Relaxed structures from a DFT study of an As dangling bond (backed by one As, one Ga and one In) near the interface of Al2O3 on As-terminated In0.5Ga0.5As(001)

They can include metastable forms and reference structures, such as a clean host or a free molecule. Learned potentials proposed many of the starting structures, and made any amorphous part.

A reaction's end (Al58As56Ga24H5In24O81, charge +1), relaxed in r2SCAN:
248
Lattice="11.849 0 0 0 11.7451 0 -0.5169 -0.4714 31.2563" pbc="T T T"
As 0.905 0.697 0.215
As 4.123 4.677 0.214
As 7.962 2.055 0.287
As 8.103 7.72 0.256
As 10.614 4.773 0.394
H 5.232 5.69 0.455
As 0.636 6.445 0.51
As 3.446 9.309 0.639
As 9.589 9.671 0.647
In 5.771 8.682 1.549
In 11.775 2.704 1.56
Ga 2.618 11.42 1.599
In 5.696 2.885 1.685
Ga 8.978 5.889 1.842
Ga 8.506 11.708 1.75
Ga 2.594 5.662 1.902
In 11.667 8.557 1.884
As 4.076 1.25 2.997
As 10.067 1.334 3.107
As 7.36 4.369 3.098
As 4.161 7.14 3.165
As 7.234 10.124 3.2
As 1.392 4.056 3.287
As 1.369 10.08 3.294
As 10.105 7.23 3.501
Ga 8.661 2.776 4.547
Ga 2.783 8.582 4.647
In 5.627 11.609 4.616
Ga 2.821 2.663 4.655
In 11.69 5.585 4.749
In 5.684 5.661 4.667
Ga 8.621 8.692 4.746
In 11.56 11.559 4.651
As 7.298 1.302 6.046
As 1.398 1.228 6.1
As 4.143 4.141 6.135
As 9.995 4.164 6.123
As 1.431 7.123 6.131
As 7.257 7.164 6.134
As 4.1 10.09 6.11
As 10.012 10.116 6.176
In 11.643 2.709 7.549
Ga 8.644 5.678 7.549
In 5.736 2.703 7.603
Ga 2.767 5.637 7.555
In 5.682 8.635 7.601
In 11.641 8.589 7.569
Ga 2.732 11.514 7.58
Ga 8.637 11.592 7.556
As 4.113 1.23 9.045
As 10.034 1.258 9.018
As 1.378 4.2 9.01
As 7.302 4.22 9.047
As 4.096 7.112 9.025
As 10.017 7.122 9.022
As 7.3 10.113 9.033
As 1.386 10.048 9.054
Ga 2.738 2.726 10.447
Ga 8.685 2.736 10.447
In 11.606 5.638 10.476
In 5.675 5.668 10.505
Ga 2.738 8.547 10.497
Ga 8.654 8.614 10.46
In 5.71 11.53 10.539
In 11.63 11.535 10.479
As 1.366 1.301 11.919
As 7.329 1.319 11.944
As 7.266 7.163 11.936
As 4.145 9.98 11.947
As 10.051 10.046 11.932
As 10.048 4.13 11.96
As 4.08 4.169 11.96
As 1.337 7.088 11.959
Ga 2.765 11.526 13.249
Ga 8.709 -0.18 13.327
Ga 8.628 5.628 13.276
In 5.714 2.75 13.436
Ga 2.666 5.592 13.407
In -0.221 8.585 13.437
In -0.203 2.708 13.489
In 5.717 8.569 13.538
As 1.385 10.194 14.746
As 4.12 1.169 14.755
As 9.888 7.073 14.781
As 7.385 10.192 14.834
As 7.23 4.386 14.923
As 3.981 7.042 14.875
As 10.106 1.152 14.96
As 1.405 4.102 15.037
Ga 8.37 2.535 15.922
In -0.221 5.784 16.193
Ga 2.853 8.83 16.179
Ga 8.737 8.703 16.273
In 5.609 11.459 16.335
Ga 2.791 2.428 16.406
In 5.474 5.685 16.56
In -0.117 11.421 16.584
As 0.756 7.944 17.387
As 6.566 7.926 17.514
H 8.43 0.301 17.721
As 4.549 3.501 17.72
As 2.075 0.503 17.757
As 7.316 1.332 17.752
As 4.625 9.533 17.815
As 10.608 9.375 17.872
As 10.212 4.949 18.498
H 1.06 7.522 18.811
H 10.918 6.241 18.901
Al 3.064 4.008 19.448
O 9.672 -0.157 19.734
O 1.479 4.733 19.807
O 0.027 2.062 19.941
O 6.894 5.949 19.873
Al 6.921 7.92 19.928
Al 1.585 1.106 20.037
Al -0.078 3.844 19.993
Al 8.625 5.803 20.115
Al 7.499 1.839 20.217
O 6.97 9.707 20.154
O 4.593 0.395 20.305
Al 10.44 1.15 20.503
O 9.167 2.449 20.515
O 2.788 2.5 20.505
O 8.746 7.578 20.48
Al 8.394 10.741 20.49
O 3.871 5.212 20.58
O 6.102 2.847 20.72
Al 5.707 10.908 20.696
Al 4.501 2 20.779
Al 5.499 5.823 20.929
O 7.206 0.247 20.958
Al 2.188 5.893 21.084
O 5.476 7.596 21.11
O 1.133 -0.045 21.264
O 2.666 7.579 21.425
O 0.425 6.43 21.634
O 11.221 3.874 21.714
O 8.778 5.021 21.703
Al 9.857 8.326 21.718
O -0.28 8.949 21.851
O 9.162 9.966 21.883
Al 4.163 8.395 22.04
O 4.786 10.107 22.049
Al 9.36 3.371 22.078
O 10.512 0.875 22.291
O 6.257 5.191 22.449
Al 1.107 7.915 22.398
Al 0.684 10.468 22.365
O 4.397 2.728 22.498
Al 6.181 3.387 22.479
O 2.045 4.848 22.567
O 7.805 2.606 22.65
Al 0.235 5.065 22.711
Al 2.768 3.317 22.927
Al 7.941 5.97 23.003
O 9.325 7.228 23.037
O 1.972 9.464 23.029
Al 9.762 10.964 23.212
Al 11.439 1.962 23.368
O 1.287 2.504 23.383
Al 4.824 11.037 23.618
O 5.915 0.811 23.744
O 4.129 7.772 23.737
O 10.092 3.071 23.755
O 11.435 10.81 23.799
O 8.497 0.1 24.029
Al 7.493 1.553 24.044
O 1.248 7.375 24.107
O 3.565 0.57 24.16
O 7.119 7.157 24.245
O 6.13 3.195 24.329
O -0.375 5.233 24.384
O 6.172 10.086 24.403
Al 4.676 1.975 24.498
O 8.311 4.92 24.459
O 9.1 9.515 24.545
Al 2.608 8.632 24.581
O 3.288 3.351 24.698
Al 8.845 7.798 24.664
Al 5.424 7.24 24.808
O 3.801 10.017 24.869
O -0.022 1.444 25.035
Al 9.969 4.375 24.977
Al 7.759 10.518 24.989
Al 6.687 4.648 25.166
Al 1.528 2.406 25.288
O 5.145 5.537 25.305
Al -0.118 -0.25 25.404
Al 0.829 6.187 25.363
Al 3.047 -0.264 25.706
O 7.919 1.71 25.842
Al 3.635 4.679 25.879
O 1.375 10.767 25.922
O 2.482 5.939 25.968
O 9.613 7.009 25.976
Al 5.363 9.896 26.022
O 2.487 1.326 26.335
O 4.981 1.983 26.307
O 1.005 3.696 26.308
O 5.357 8.14 26.34
O 2.268 8.473 26.338
O 10.338 0.076 26.5
O 9.876 3.507 26.508
Al 9.557 1.712 26.633
O 7.155 10.295 26.622
Al 6.588 2.341 26.834
O 6.817 4.106 26.804
O 4.441 11.138 26.913
O 0.316 6.768 26.958
Al 10.587 7.605 27.293
O 11.172 9.294 27.286
Al 1.164 9.589 27.352
O 3.558 3.887 27.496
Al 2.173 7.02 27.514
Al 3.533 2.065 27.587
Al 1.131 3.68 28.038
Al 10.667 10.87 28.014
Al 5.235 7.652 28.071
O 3.866 6.554 28.268
Al 7.742 10.035 28.281
O 9.415 1.948 28.409
Al 9.72 3.729 28.374
Al 6.778 4.876 28.391
O 6.618 6.614 28.432
O 8.467 8.475 28.357
O 0.518 11.17 28.366
O 6.939 2.046 28.493
O 1.896 2.161 28.671
O -0.464 4.133 28.73
O 1.716 5.331 28.728
O 1.799 8.483 28.676
Al 4.788 11.237 28.682
O 8.486 4.943 28.788
O 4.732 9.186 28.814
O 9.092 11.131 28.756
O 4.496 1.36 28.936
O 10.365 6.783 28.871
Al 3.648 4.923 29.019
O 6.587 11.181 29.037
Al 8.466 6.878 29.116
O 3.014 11.067 29.229
Al 8.038 0.816 29.254
O 5.458 4.129 29.272
Al 1.587 0.48 29.381
Al -0.05 5.772 29.357
Al 3.084 9.301 29.61
Al 5.696 2.383 29.757
H 9.503 9.408 30.477

A reaction's end (Al58As56Ga24H5In24O81, charge +1), relaxed in r2SCAN:
248
Lattice="11.849 0 0 0 11.7451 0 -0.5169 -0.4714 31.2563" pbc="T T T"
As 0.922 0.731 0.229
As 7.948 2.067 0.249
As 4.14 4.713 0.217
As 8.12 7.746 0.259
As 10.655 4.853 0.409
H 5.247 5.738 0.405
As 0.68 6.516 0.499
As 9.603 9.706 0.641
As 3.483 9.379 0.656
In 11.806 2.765 1.559
In 5.81 8.737 1.551
Ga 2.65 11.491 1.619
Ga 8.526 0.012 1.749
In 5.724 2.951 1.685
Ga 2.621 5.724 1.905
Ga 9.008 5.952 1.864
In 11.697 8.625 1.883
As 4.106 1.324 3.017
As 10.084 1.405 3.106
As 7.389 4.432 3.108
As 4.176 7.214 3.173
As 7.256 10.188 3.214
As 1.414 4.126 3.297
As 1.392 10.15 3.307
As 10.138 7.304 3.513
In 5.655 -0.063 4.637
Ga 8.691 2.851 4.57
Ga 2.848 2.744 4.674
In 5.719 5.743 4.677
Ga 2.807 8.66 4.672
In 11.588 11.646 4.661
In 11.719 5.661 4.769
Ga 8.655 8.771 4.764
As 1.42 1.318 6.124
As 7.321 1.386 6.07
As 4.122 10.176 6.138
As 4.165 4.235 6.151
As 10.018 4.252 6.153
As 1.448 7.208 6.16
As 7.282 7.251 6.154
As 10.039 10.209 6.192
Ga 8.67 -0.06 7.582
In 5.765 2.804 7.627
In 11.674 2.804 7.585
Ga 2.791 5.728 7.584
Ga 8.667 5.776 7.588
In 5.713 8.726 7.632
In 11.663 8.688 7.6
Ga 2.759 11.613 7.614
As 4.137 1.342 9.082
As 10.054 1.362 9.053
As 1.403 4.302 9.053
As 7.32 4.322 9.086
As 4.118 7.205 9.052
As 10.031 7.237 9.064
As 1.399 10.159 9.088
As 7.333 10.212 9.061
In 11.652 -0.092 10.53
Ga 2.775 2.844 10.506
Ga 8.716 2.85 10.495
In 11.615 5.742 10.514
Ga 2.754 8.647 10.514
Ga 8.676 8.736 10.526
In 5.765 -0.089 10.564
In 5.684 5.764 10.554
As 4.18 10.094 11.932
As 1.376 1.436 11.971
As 7.364 1.442 12.002
As 4.111 4.275 12.045
As 10.06 4.253 12.016
As 1.348 7.203 11.987
As 7.282 7.259 11.982
As 10.065 10.194 12.01
Ga 2.81 -0.11 13.236
Ga 8.765 0.008 13.439
Ga 8.623 5.734 13.364
In 5.791 2.879 13.533
Ga 2.65 5.703 13.459
In -0.213 8.69 13.474
In 5.715 8.681 13.546
In -0.175 2.864 13.574
As 1.426 10.318 14.728
As 4.134 1.284 14.756
As 9.949 7.143 14.832
As 7.37 10.333 14.848
As 3.968 7.165 14.908
As 7.306 4.452 15.04
As 10.093 1.418 15.103
As 1.369 4.307 15.148
Ga 8.547 8.673 16.198
Ga 2.872 8.965 16.216
In 5.619 -0.136 16.364
Ga 2.804 2.585 16.375
In 0.023 0.003 16.492
Ga 8.683 2.981 16.479
In 5.473 5.737 16.522
In 11.503 5.844 16.524
As 0.714 8.121 17.414
As 10.73 9.522 17.427
As 6.513 7.97 17.525
H 8.439 0.357 17.748
As 4.563 3.561 17.731
As 2.182 0.621 17.773
As 7.326 1.391 17.777
As 4.65 9.652 17.831
As 9.973 4.507 18.245
Al 3.006 3.953 19.435
H 10.923 7.313 19.463
O 9.685 11.403 19.734
O 1.402 4.664 19.765
O 6.849 5.894 19.807
O -0.001 1.944 19.944
Al -0.165 3.733 19.864
Al 6.894 7.847 19.93
Al 8.6 5.706 19.974
H 11.282 6.952 20.009
Al 1.581 1.054 20.072
Al 7.461 1.755 20.214
O 6.935 9.626 20.172
O 4.549 0.347 20.313
O 8.708 7.493 20.422
Al 10.421 1.003 20.49
O 9.151 2.293 20.514
Al 8.354 10.652 20.511
O 2.759 2.477 20.594
O 3.82 5.151 20.566
O 6.08 2.792 20.714
Al 5.657 10.834 20.666
Al 4.488 1.951 20.789
Al 5.465 5.744 20.883
O 7.168 0.165 20.956
Al 2.144 5.825 21.073
O 5.442 7.516 21.092
O 1.148 -0.133 21.265
O 2.636 7.51 21.419
O 11.15 3.855 21.586
O 8.734 4.94 21.591
O 0.416 6.36 21.663
Al 9.84 8.221 21.673
O -0.304 8.876 21.855
O 9.124 9.846 21.885
Al 9.347 3.304 22.008
Al 4.135 8.32 22.029
O 4.749 10.034 22.03
O 10.513 0.716 22.275
O 6.239 5.123 22.404
Al 1.089 7.844 22.418
Al 0.664 10.393 22.368
O 4.401 2.644 22.51
Al 6.175 3.323 22.47
O 2.011 4.744 22.527
O 7.796 2.538 22.63
Al 0.204 4.942 22.658
Al 2.727 3.197 22.83
Al 7.927 5.879 22.926
O 9.297 7.133 22.993
O 1.951 9.392 23.036
Al 9.743 10.819 23.226
O 1.238 2.413 23.33
Al 11.413 1.813 23.352
Al 4.804 10.964 23.6
O 5.901 0.735 23.74
O 10.108 2.984 23.672
O 4.108 7.706 23.728
O 11.422 10.711 23.821
O 8.485 0.005 24.011
Al 7.487 1.465 24.011
O 3.545 0.5 24.136
O 1.235 7.307 24.12
O 7.099 7.044 24.229
O 6.12 3.138 24.313
O -0.39 5.145 24.337
O 8.317 4.831 24.385
O 6.148 9.998 24.383
Al 4.652 1.918 24.458
O 9.068 9.418 24.527
O 3.234 3.276 24.648
Al 8.819 7.694 24.63
Al 2.59 8.561 24.585
Al 5.403 7.168 24.792
Al 9.964 4.275 24.91
O 3.781 9.952 24.862
O -0.034 1.366 25.029
Al 7.732 10.433 24.973
Al 6.686 4.607 25.122
Al 1.516 2.355 25.247
O 5.123 5.462 25.276
Al 0.818 6.079 25.339
Al -0.128 -0.326 25.412
Al 3.031 -0.321 25.691
O 7.907 1.644 25.806
Al 3.613 4.6 25.833
O 1.366 10.707 25.94
O 2.476 5.875 25.951
O 9.588 6.939 25.958
Al 5.338 9.829 26.007
O 2.466 1.273 26.306
O 4.955 1.944 26.274
O 0.979 3.65 26.267
O 5.346 8.07 26.325
O 2.261 8.414 26.346
O 10.317 0.001 26.489
O 9.866 3.43 26.454
Al 9.537 1.637 26.608
O 7.128 10.237 26.608
Al 6.571 2.3 26.777
O 6.827 4.065 26.764
O 0.304 6.69 26.926
O 4.43 11.088 26.893
Al 10.587 7.529 27.257
O 11.158 9.225 27.271
Al 1.151 9.526 27.359
O 3.527 3.83 27.466
Al 2.155 6.953 27.497
Al 3.51 2.011 27.557
Al 1.109 3.631 28.003
Al 10.636 10.794 28.004
Al 5.218 7.593 28.059
Al 9.701 3.681 28.31
O 3.849 6.498 28.256
Al 7.707 9.989 28.272
O 9.392 1.903 28.378
O 6.913 1.99 28.439
Al 6.766 4.82 28.361
O 6.603 6.557 28.434
O 8.43 8.434 28.36
O 0.478 11.104 28.381
O 1.867 2.109 28.637
O 11.358 4.08 28.701
O 1.693 5.27 28.712
O 1.779 8.414 28.683
O 9.062 11.087 28.738
Al 4.763 11.191 28.661
O 8.474 4.884 28.77
O 10.346 6.732 28.845
O 4.712 9.129 28.795
O 4.467 1.31 28.915
Al 3.631 4.866 28.991
O 6.559 11.139 29.028
Al 8.451 6.834 29.102
Al 8.014 0.777 29.222
O 5.436 4.069 29.23
O 2.983 11.012 29.19
Al 1.561 0.434 29.36
Al -0.079 5.713 29.356
Al 3.067 9.25 29.595
Al 5.684 2.328 29.712
H 9.512 9.435 30.469

A reaction's end (Al58As56Ga24H5In24O81, charge +1), relaxed in HSE06:
248
Lattice="11.849 0 0 0 11.7451 0 -0.5169 -0.4714 31.2563" pbc="T T T"
As 0.907 0.717 0.22
As 4.146 4.708 0.207
As 7.961 2.077 0.259
As 8.108 7.738 0.269
As 10.638 4.814 0.394
H 5.249 5.735 0.414
As 0.646 6.48 0.505
As 3.445 9.322 0.64
As 9.588 9.683 0.65
In 11.794 2.739 1.557
In 5.777 8.716 1.551
Ga 2.637 11.453 1.594
Ga 8.516 -0.009 1.748
In 5.705 2.92 1.682
Ga 2.612 5.703 1.895
Ga 8.992 5.917 1.851
In 11.676 8.592 1.881
As 4.095 1.286 3.002
As 10.08 1.372 3.104
As 7.369 4.395 3.1
As 4.178 7.178 3.168
As 7.237 10.161 3.2
As 1.401 4.101 3.285
As 1.378 10.115 3.29
As 10.124 7.265 3.504
Ga 8.677 2.814 4.563
In 5.641 11.648 4.628
Ga 2.832 2.705 4.661
In 5.7 5.7 4.673
Ga 2.792 8.62 4.657
In 11.575 11.599 4.653
In 11.705 5.626 4.76
Ga 8.635 8.733 4.753
As 1.402 1.273 6.111
As 7.305 1.346 6.064
As 4.158 4.186 6.145
As 10.011 4.213 6.142
As 7.265 7.208 6.144
As 4.112 10.135 6.122
As 1.434 7.167 6.151
As 10.028 10.163 6.186
Ga 8.654 -0.104 7.579
In 5.749 2.756 7.623
In 11.657 2.756 7.57
Ga 2.777 5.68 7.577
Ga 8.656 5.734 7.577
In 11.648 8.638 7.591
In 5.697 8.684 7.615
Ga 2.743 11.564 7.601
As 10.048 1.315 9.048
As 1.385 4.245 9.041
As 4.115 7.16 9.041
As 4.13 1.282 9.072
As 7.308 4.274 9.077
As 10.026 7.186 9.061
As 1.384 10.106 9.079
As 7.307 10.164 9.057
In 11.636 -0.151 10.52
Ga 2.756 2.776 10.488
Ga 8.705 2.802 10.491
In 5.682 5.724 10.54
In 11.601 5.678 10.505
Ga 2.743 8.593 10.506
Ga 8.664 8.69 10.514
In 5.74 -0.146 10.567
As 4.163 10.034 11.949
As 1.363 1.365 11.968
As 7.345 1.388 11.995
As 4.107 4.215 12.007
As 10.059 4.19 12.024
As 1.335 7.138 11.969
As 7.282 7.207 11.982
As 10.043 10.15 12.001
Ga 2.783 -0.178 13.257
Ga 8.745 -0.034 13.446
Ga 2.638 5.616 13.42
Ga 8.633 5.686 13.371
In 11.609 8.622 13.434
In 5.777 2.839 13.505
In 5.727 8.635 13.539
In -0.193 2.769 13.571
As 4.106 1.265 14.749
As 1.352 10.243 14.73
As 9.948 7.119 14.841
As 3.993 7.063 14.853
As 7.386 10.259 14.866
As 7.299 4.397 15.035
As 10.104 1.329 15.13
As 1.358 4.224 15.116
Ga 2.658 8.714 16.089
In 5.737 -0.006 16.299
Ga 8.785 8.775 16.268
Ga 2.752 2.511 16.4
In 11.482 5.741 16.444
Ga 8.7 2.937 16.466
In 5.472 5.675 16.525
In -0.101 -0.24 16.571
As 4.699 9.544 17.382
As 0.676 7.942 17.461
As 6.573 7.917 17.488
As 2.119 0.524 17.736
As 4.556 3.503 17.722
H 8.461 0.338 17.77
As 7.364 1.382 17.841
As 10.618 9.469 17.885
As 9.982 4.516 18.259
H 1.095 7.704 18.895
H 4.339 9.675 18.85
Al 3.025 3.959 19.429
O 9.655 -0.211 19.736
O 1.427 4.679 19.758
O 6.881 5.954 19.823
O 0.015 1.989 19.947
Al -0.149 3.773 19.876
Al 6.915 7.892 19.916
Al 1.57 1.054 20.027
Al 8.634 5.748 19.981
O 6.939 9.685 20.161
O 4.64 0.338 20.314
Al 7.493 1.776 20.298
O 8.771 7.53 20.395
Al 10.436 1.08 20.515
O 9.166 2.366 20.539
O 2.78 2.453 20.51
O 3.837 5.185 20.541
Al 8.393 10.688 20.499
O 6.084 2.796 20.724
Al 4.492 1.951 20.764
Al 5.752 10.898 20.815
Al 5.476 5.791 20.872
Al 2.153 5.853 21.043
O 7.238 0.189 21.064
O 5.449 7.567 21.078
O 1.14 -0.113 21.247
O 2.658 7.537 21.407
O 11.166 3.892 21.604
O 8.745 4.99 21.605
O 0.416 6.403 21.603
Al 9.858 8.261 21.667
O -0.29 8.9 21.84
O 9.156 9.889 21.872
Al 9.355 3.362 22.029
Al 4.146 8.347 22.045
O 4.774 10.061 22.078
O 10.527 0.772 22.29
O 6.237 5.156 22.392
Al 1.103 7.872 22.385
Al 0.66 10.421 22.358
O 4.378 2.678 22.488
Al 6.158 3.356 22.465
O 2.015 4.79 22.512
O 7.79 2.579 22.627
Al 0.211 5.011 22.645
Al 2.738 3.263 22.877
Al 7.922 5.916 22.932
O 9.281 7.185 22.985
O 1.957 9.42 23.018
Al 9.739 10.859 23.233
O 1.256 2.463 23.349
Al 11.426 1.876 23.353
Al 4.796 10.997 23.645
O 5.896 0.774 23.735
O 10.108 3.03 23.684
O 4.114 7.737 23.735
O 11.419 10.736 23.814
O 8.482 0.045 24.02
Al 7.482 1.504 24.01
O 1.246 7.327 24.085
O 3.552 0.53 24.16
O 7.092 7.079 24.227
O 6.111 3.173 24.304
O -0.386 5.191 24.329
O 8.314 4.871 24.391
O 6.145 10.05 24.415
Al 4.655 1.948 24.474
O 9.053 9.461 24.516
Al 8.812 7.738 24.623
Al 2.584 8.591 24.574
O 3.253 3.317 24.661
Al 5.402 7.197 24.804
Al 9.967 4.32 24.918
O 3.774 9.978 24.877
O -0.022 1.394 25.016
Al 7.732 10.479 24.991
Al 6.683 4.633 25.123
Al 1.518 2.378 25.258
O 5.124 5.493 25.282
Al 0.82 6.132 25.329
Al -0.128 -0.292 25.404
Al 3.031 -0.293 25.709
O 7.9 1.681 25.806
Al 3.612 4.637 25.852
O 2.47 5.905 25.948
O 9.588 6.993 25.948
O 1.363 10.741 25.936
Al 5.342 9.855 26.032
O 2.473 1.303 26.313
O 4.958 1.98 26.281
O 0.989 3.671 26.272
O 5.344 8.097 26.333
O 2.232 8.437 26.323
O 10.325 0.049 26.488
O 9.864 3.465 26.456
Al 9.529 1.678 26.611
O 7.135 10.257 26.622
Al 6.57 2.333 26.788
O 6.823 4.096 26.765
O 0.297 6.729 26.913
O 4.432 11.119 26.9
Al 10.581 7.563 27.257
O 11.15 9.261 27.271
Al 1.141 9.554 27.349
O 3.522 3.861 27.475
Al 2.146 6.985 27.492
Al 3.509 2.042 27.569
Al 1.117 3.66 28.005
Al 10.642 10.835 28.001
Al 5.213 7.617 28.067
Al 9.702 3.71 28.323
O 3.842 6.524 28.252
Al 7.713 10.014 28.285
O 9.388 1.936 28.376
O 6.915 2.018 28.445
Al 6.766 4.851 28.362
O 6.597 6.585 28.437
O 8.429 8.459 28.376
O 0.486 11.131 28.371
O 1.872 2.135 28.643
O 11.363 4.103 28.695
O 1.687 5.304 28.71
O 1.786 8.452 28.661
O 9.067 11.117 28.734
Al 4.767 11.221 28.668
O 8.472 4.917 28.763
O 10.348 6.755 28.839
O 4.713 9.158 28.792
O 4.474 1.339 28.918
Al 3.627 4.896 28.997
O 6.563 11.164 29.032
Al 8.45 6.86 29.114
Al 8.012 0.802 29.227
O 5.441 4.098 29.23
O 2.994 11.042 29.203
Al 1.564 0.457 29.366
Al -0.084 5.732 29.358
Al 3.068 9.278 29.594
Al 5.687 2.358 29.719
H 9.492 9.421 30.478

A reaction's end (Al58As56Ga24H5In24O81, charge +1), relaxed in HSE06:
248
Lattice="11.849 0 0 0 11.7451 0 -0.5169 -0.4714 31.2563" pbc="T T T"
As 0.914 0.734 0.224
As 4.151 4.725 0.214
As 7.951 2.076 0.25
As 8.112 7.752 0.272
As 10.655 4.848 0.404
H 5.254 5.754 0.403
As 0.665 6.511 0.504
As 3.451 9.342 0.647
As 9.59 9.7 0.652
In 11.805 2.765 1.555
In 5.786 8.737 1.551
Ga 2.649 11.479 1.596
In 5.714 2.948 1.682
Ga 8.519 0.012 1.751
Ga 2.623 5.731 1.901
Ga 9.002 5.945 1.86
In 11.688 8.623 1.88
As 4.104 1.316 3.009
As 10.086 1.401 3.103
As 7.379 4.422 3.105
As 4.186 7.209 3.177
As 7.241 10.185 3.206
As 1.407 4.13 3.29
As 1.388 10.146 3.295
As 10.136 7.299 3.508
In 5.651 -0.066 4.634
Ga 8.688 2.845 4.568
Ga 2.841 2.739 4.667
In 5.713 5.733 4.678
Ga 2.802 8.655 4.666
In 11.587 11.636 4.655
In 11.715 5.66 4.766
Ga 8.645 8.766 4.757
As 1.41 1.312 6.121
As 7.311 1.381 6.072
As 4.121 10.173 6.137
As 4.165 4.225 6.152
As 10.019 4.249 6.152
As 1.44 7.205 6.16
As 7.274 7.244 6.153
As 10.037 10.203 6.188
Ga 8.665 -0.066 7.583
In 5.757 2.796 7.629
In 11.669 2.799 7.582
Ga 2.785 5.722 7.583
Ga 8.664 5.771 7.587
In 5.708 8.721 7.628
In 11.656 8.684 7.596
Ga 2.755 11.611 7.614
As 4.137 1.336 9.091
As 10.055 1.357 9.056
As 1.395 4.293 9.056
As 7.311 4.315 9.089
As 4.119 7.201 9.054
As 10.033 7.232 9.068
As 1.389 10.155 9.088
As 7.322 10.205 9.067
In 11.65 -0.094 10.531
Ga 2.769 2.838 10.516
Ga 8.711 2.843 10.498
In 11.614 5.736 10.512
Ga 2.751 8.646 10.514
Ga 8.672 8.729 10.528
In 5.756 -0.099 10.572
In 5.68 5.76 10.554
As 4.168 10.092 11.948
As 1.366 1.429 11.986
As 7.358 1.431 12.01
As 10.061 4.25 12.019
As 1.344 7.195 11.991
As 7.269 7.258 11.989
As 10.071 10.187 12.015
As 4.111 4.275 12.056
Ga 2.791 -0.118 13.262
Ga 8.77 -0.001 13.443
Ga 8.619 5.731 13.362
In 5.784 2.868 13.532
Ga 2.649 5.706 13.472
In -0.207 8.684 13.472
In -0.18 2.865 13.579
In 5.702 8.678 13.55
As 4.129 1.285 14.771
As 9.954 7.142 14.837
As 1.415 10.293 14.768
As 7.362 10.326 14.849
As 3.968 7.171 14.93
As 7.302 4.445 15.04
As 10.099 1.413 15.116
As 1.357 4.313 15.16
Ga 8.512 8.644 16.188
Ga 2.87 8.956 16.272
In 5.625 -0.132 16.358
Ga 2.799 2.598 16.386
In 0.043 0.031 16.507
Ga 8.674 2.974 16.483
In 5.468 5.724 16.513
In 11.475 5.825 16.535
As 10.762 9.487 17.34
As 6.507 7.954 17.533
As 0.68 8.065 17.51
As 4.59 3.551 17.727
H 8.445 0.356 17.762
As 2.204 0.618 17.785
As 7.326 1.384 17.787
As 4.695 9.654 17.836
As 9.985 4.5 18.264
Al 3.034 3.944 19.438
H 2.193 9.294 19.692
O 9.709 11.401 19.733
O 1.427 4.651 19.754
O 6.902 5.921 19.842
O -0.001 1.95 19.939
Al -0.147 3.739 19.871
Al 6.935 7.844 19.932
Al 8.655 5.718 19.994
H 2.244 9.984 19.971
Al 1.577 1.07 20.083
Al 7.461 1.754 20.227
O 6.97 9.616 20.183
O 4.564 0.332 20.335
O 8.816 7.5 20.384
Al 10.426 1.008 20.497
O 9.151 2.293 20.518
Al 8.377 10.658 20.513
O 2.776 2.47 20.582
O 3.841 5.152 20.561
O 6.076 2.779 20.726
Al 5.677 10.819 20.669
Al 4.49 1.933 20.812
O 7.182 0.156 20.949
Al 5.486 5.751 20.883
Al 2.148 5.819 21.054
O 5.463 7.519 21.09
O 1.131 -0.098 21.293
O 2.658 7.486 21.429
O 11.163 3.853 21.59
O 8.756 4.945 21.608
O 0.404 6.373 21.602
Al 9.853 8.234 21.691
O -0.298 8.879 21.842
O 9.14 9.859 21.891
Al 9.354 3.301 22.013
Al 4.151 8.313 22.03
O 4.766 10.027 22.036
O 10.51 0.731 22.28
O 6.251 5.119 22.402
Al 1.099 7.842 22.384
Al 0.655 10.398 22.37
O 4.395 2.654 22.517
Al 6.176 3.321 22.476
O 1.999 4.757 22.514
O 7.798 2.54 22.632
Al 0.197 4.977 22.639
Al 2.73 3.225 22.85
Al 7.93 5.869 22.938
O 9.267 7.152 22.994
O 1.947 9.392 23.017
Al 9.735 10.828 23.242
Al 11.427 1.829 23.342
O 1.252 2.424 23.333
Al 4.803 10.968 23.604
O 5.901 0.747 23.736
O 10.115 2.989 23.671
O 4.113 7.713 23.73
O 11.414 10.712 23.823
O 8.478 0.015 24.024
Al 7.483 1.476 24.019
O 3.554 0.503 24.139
O 1.238 7.3 24.086
O 7.088 7.024 24.249
O 6.125 3.144 24.315
O -0.394 5.16 24.324
O 8.323 4.831 24.394
O 6.139 10.012 24.394
Al 4.653 1.923 24.464
O 9.046 9.426 24.524
Al 8.799 7.704 24.635
Al 2.584 8.563 24.567
O 3.238 3.289 24.651
Al 5.392 7.166 24.803
Al 9.972 4.273 24.907
O 3.772 9.955 24.858
O -0.021 1.369 25.011
Al 7.72 10.445 24.98
Al 6.684 4.621 25.121
Al 1.519 2.358 25.244
O 5.113 5.462 25.278
Al 0.816 6.1 25.325
Al -0.127 -0.313 25.41
Al 3.032 -0.316 25.689
O 7.901 1.654 25.812
Al 3.601 4.607 25.841
O 2.466 5.882 25.945
O 1.365 10.72 25.938
O 9.581 6.968 25.96
Al 5.329 9.83 26.011
O 2.471 1.28 26.299
O 4.952 1.96 26.275
O 0.983 3.649 26.263
O 5.336 8.073 26.328
O 2.233 8.416 26.319
O 10.327 0.027 26.491
O 9.866 3.434 26.453
Al 9.526 1.65 26.617
O 7.12 10.233 26.611
Al 6.565 2.319 26.777
O 6.823 4.082 26.764
O 0.298 6.703 26.911
O 4.426 11.093 26.888
Al 10.585 7.539 27.256
O 11.151 9.238 27.27
Al 1.142 9.534 27.347
O 3.515 3.838 27.47
Al 2.145 6.965 27.484
Al 3.503 2.019 27.557
Al 1.111 3.639 27.996
Al 10.637 10.809 28.001
Al 5.209 7.598 28.063
O 3.837 6.505 28.25
Al 9.697 3.692 28.314
Al 7.703 9.998 28.274
O 9.382 1.918 28.38
O 6.908 2.001 28.435
Al 6.762 4.832 28.363
O 6.593 6.566 28.442
O 8.42 8.445 28.379
O 0.478 11.107 28.377
O 1.865 2.113 28.63
O 11.358 4.084 28.693
O 1.683 5.277 28.711
O 1.786 8.431 28.66
O 9.058 11.1 28.726
Al 4.761 11.2 28.655
O 8.469 4.897 28.766
O 10.345 6.738 28.84
O 4.71 9.138 28.792
O 4.465 1.318 28.909
Al 3.62 4.876 28.99
O 6.556 11.15 29.024
Al 8.447 6.845 29.111
Al 8.004 0.786 29.219
O 5.432 4.077 29.226
O 2.988 11.023 29.193
Al 1.56 0.44 29.358
Al -0.088 5.712 29.36
Al 3.065 9.262 29.591
Al 5.68 2.336 29.706
H 9.486 9.441 30.479
